Relaxed structures from a DFT study of the gas-phase reaction Hf(CH3O)(MeCp)2(CH3) + cyclo[NHSiH2NHSiH2] → Hf(cyclo[NSiH2NHSiH2])(CH3O)(MeCp)2 + CH4; second reactant: a molecular model of a silazane ring of two Si, surface modeled: silicon nitride

They can include metastable forms and fragments. Learned potentials proposed many of the starting structures.

A free molecule (13 C, 22 H, 1 Hf, 2 N, 1 O and 2 Si atoms, singlet), relaxed in ωB97X-D3(BJ):
41
pbc="F F F"
Hf -0.418 -0.511 0.204
C 1.858 -1.012 -2.559
H 2.075 -1.582 -3.478
H 1.722 0.042 -2.838
H 2.733 -1.08 -1.901
C 0.632 -1.564 -1.894
C 0.601 -2.546 -0.865
H 1.477 -3.008 -0.408
C -0.758 -2.874 -0.6
H -1.109 -3.615 0.117
C -1.568 -2.056 -1.415
H -2.658 -2.039 -1.429
C -0.707 -1.244 -2.208
H -1.02 -0.493 -2.934
C -0.179 1.881 2.745
H -0.873 2.446 2.106
H -0.359 2.176 3.792
H 0.845 2.178 2.479
C -0.371 0.402 2.565
C -1.608 -0.269 2.414
H -2.585 0.213 2.382
C -1.358 -1.653 2.238
H -2.113 -2.427 2.102
C 0.048 -1.851 2.308
H 0.569 -2.803 2.218
C 0.651 -0.587 2.502
H 1.721 -0.39 2.578
C -2.845 1.22 -1.102
H -3.79 1.204 -0.527
H -2.68 2.255 -1.454
H -2.98 0.577 -1.993
O -1.779 0.797 -0.317
N 1.12 0.83 -0.143
Si 2.736 1.366 0.077
H 3.119 1.664 1.492
H 3.798 0.451 -0.432
N 2.403 2.755 -0.903
H 2.887 3.616 -1.074
Si 0.734 2.267 -1.028
H -0.215 3.222 -0.395
H 0.245 2.041 -2.42
